Relaxed crystal structures

Tl2BeCl4 (Pnma), relaxed in r2SCAN:
{"group": "Pnma", "cell": {"a": 9.245, "b": 6.778, "c": 11.887}, "sites": [["Tl", "4c", 0.647, 0.25, 0.391], ["Tl", "4c", 0.9573, 0.25, 0.6651], ["Be", "4c", 0.2519, 0.25, 0.4309], ["Cl", "4c", 0.0371, 0.25, 0.3923], ["Cl", "4c", 0.2809, 0.25, 0.6], ["Cl", "8d", 0.3482, 0.0067, 0.3671]]}

Ag2BeCl4 (Fd-3m), relaxed in r2SCAN:
{"group": "Fd-3m", "origin": 2, "cell": {"a": 10.517}, "sites": [["Be", "8a", 0.125, 0.125, 0.125], ["Ag", "16d", 0.5, 0.5, 0.5], ["Cl", "32e", 0.2376, 0.2376, 0.2376]]}

Ag2BeCl4 (Fd-3m), relaxed in PBE0:
{"group": "Fd-3m", "origin": 2, "cell": {"a": 10.584}, "sites": [["Be", "8a", 0.125, 0.125, 0.125], ["Ag", "16d", 0.5, 0.5, 0.5], ["Cl", "32e", 0.2369, 0.2369, 0.2369]]}

BaAg2Cl4 (I422), relaxed in r2SCAN:
{"group": "I422", "cell": {"a": 7.502, "c": 6.715}, "sites": [["Ba", "2a", 0, 0, 0], ["Ag", "4c", 0, 0.5, 0], ["Cl", "8j", 0.1888, 0.6888, 0.25]]}

SrAg2Cl4 (I422), relaxed in r2SCAN:
{"group": "I422", "cell": {"a": 7.206, "c": 6.654}, "sites": [["Sr", "2a", 0, 0, 0], ["Ag", "4c", 0, 0.5, 0], ["Cl", "8j", 0.1984, 0.6984, 0.25]]}

Ag2BeCl4 (R-3), relaxed in r2SCAN:
{"group": "R-3", "cell": {"a": 18.009, "c": 11.654}, "sites": [["Ag", "18f", -0.0051, 0.2003, 0.1018], ["Ag", "18f", 0.0463, 0.2385, 0.4403], ["Be", "18f", 0.2061, 0.1972, 0.2567], ["Cl", "18f", 0.115, 0.2337, 0.2421], ["Cl", "18f", 0.3141, 0.3088, 0.3011], ["Cl", "18f", 0.1768, 0.1083, 0.3805], ["Cl", "18f", 0.2198, 0.1514, 0.1051]]}

Rb2MgCl4 (I4/mmm), relaxed in r2SCAN:
{"group": "I4/mmm", "cell": {"a": 4.996, "c": 16.21}, "sites": [["Mg", "2a", 0, 0, 0], ["Rb", "4e", 0, 0, 0.3572], ["Cl", "4c", 0, 0.5, 0], ["Cl", "4e", 0, 0, 0.1547]]}

Cs2CdCl4 (I4/mmm), relaxed in LDA:
{"group": "I4/mmm", "cell": {"a": 5.128, "c": 16.378}, "sites": [["Cd", "2a", 0, 0, 0], ["Cs", "4e", 0, 0, 0.3588], ["Cl", "4c", 0, 0.5, 0], ["Cl", "4e", 0, 0, 0.1558]]}

Na2CdCl4 (Pbam), relaxed in r2SCAN:
{"group": "Pbam", "cell": {"a": 6.999, "b": 11.996, "c": 3.927}, "sites": [["Cd", "2a", 0, 0, 0], ["Na", "4h", 0.0871, 0.3178, 0.5], ["Cl", "4h", 0.2478, 0.0436, 0.5], ["Cl", "4g", 0.3741, 0.2966, 0]]}
